Relaxed surfaces of Zr2N2S2AgCu (Pm)

Miller indices refer to the conventional cell with roughly a = 3.6 Å, b = 4.1 Å, c = 8.9 Å, beta = 94.2°. A slab's termination, or an adsorbate's site, needn't be the most stable one. Unless it was free, the lattice is the bulk crystal's, which may come from another functional.

A (001) slab (4 Ag, 4 Cu, 8 N, 8 S and 8 Zr atoms), relaxed in r2SCAN with the first 14 atoms held:
32
Lattice="3.6309 0 0 0 8.1703 0 0 0 31.7539" pbc="T T F"
N 1.042 2.043 11.643
N 1.042 6.128 11.643
Zr 1.051 0 12.252
Zr 1.051 4.085 12.252
S 2.852 0 14.264
S 2.852 4.085 14.264
Cu 3.177 2.043 15.267
Cu 3.177 6.128 15.267
Ag 1.514 0 16.487
Ag 1.514 4.085 16.487
S 0.306 2.043 17.459
S 0.306 6.128 17.459
Zr 2.121 2.043 19.457
Zr 2.121 6.128 19.457
Ag 3.601 4.182 8.018
Ag 3.601 8.074 8.018
S 2.116 6.128 8.078
S 1.026 2.043 8.427
Zr 2.873 2.043 10.453
Zr 2.817 6.128 10.504
N 2.852 0.001 11.101
N 2.852 4.084 11.101
N 2.129 0 20.064
N 2.129 4.085 20.064
N 0.308 2.043 20.635
N 0.308 6.128 20.635
Zr 0.303 0 21.246
Zr 0.303 4.085 21.246
S 2.116 0 23.292
S 2.116 4.085 23.292
Cu 2.634 2.043 23.428
Cu 2.635 6.128 23.429

A (001) slab (8 Ag, 8 Cu, 16 N, 16 S and 16 Zr atoms), relaxed in r2SCAN with the first 28 atoms held:
64
Lattice="7.2618 0 0 0 8.1703 0 0 0 31.7539" pbc="T T F"
N 1.042 2.043 11.643
N 4.673 2.043 11.643
N 1.042 6.128 11.643
N 4.673 6.128 11.643
Zr 1.051 0 12.252
Zr 4.681 0 12.252
Zr 1.051 4.085 12.252
Zr 4.681 4.085 12.252
S 2.852 0 14.264
S 6.483 0 14.264
S 2.852 4.085 14.264
S 6.483 4.085 14.264
Cu 3.177 2.043 15.267
Cu 6.808 2.043 15.267
Cu 3.177 6.128 15.267
Cu 6.808 6.128 15.267
Ag 1.514 0 16.487
Ag 5.145 0 16.487
Ag 1.514 4.085 16.487
Ag 5.145 4.085 16.487
S 0.306 2.043 17.459
S 3.937 2.043 17.459
S 0.306 6.128 17.459
S 3.937 6.128 17.459
Zr 2.121 2.043 19.457
Zr 5.752 2.043 19.457
Zr 2.121 6.128 19.457
Zr 5.752 6.128 19.457
Ag 3.592 4.181 8.012
Ag 7.225 4.183 8.012
Ag 3.592 8.074 8.012
Ag 7.225 8.073 8.012
S 2.103 6.128 8.079
S 5.734 6.128 8.08
S 1.021 2.043 8.426
S 4.652 2.043 8.426
Zr 2.873 2.043 10.453
Zr 6.504 2.043 10.452
Zr 2.817 6.128 10.504
Zr 6.448 6.128 10.505
N 2.852 0 11.101
N 6.483 0.001 11.101
N 2.852 4.085 11.101
N 6.483 4.085 11.101
N 2.125 0 20.067
N 5.756 0 20.066
N 2.125 4.085 20.067
N 5.756 4.085 20.066
N 0.307 2.043 20.628
N 3.938 2.043 20.636
N 0.307 6.128 20.628
N 3.938 6.128 20.636
Zr 3.938 0 21.246
Zr 3.938 4.085 21.246
Zr 0.307 0 21.252
Zr 0.307 4.085 21.252
S 2.166 0 23.3
S 5.714 0 23.3
S 2.166 4.085 23.3
S 5.714 4.085 23.3
Cu 1.593 2.043 23.403
Cu 6.289 2.043 23.407
Cu 1.59 6.128 23.403
Cu 6.286 6.128 23.405
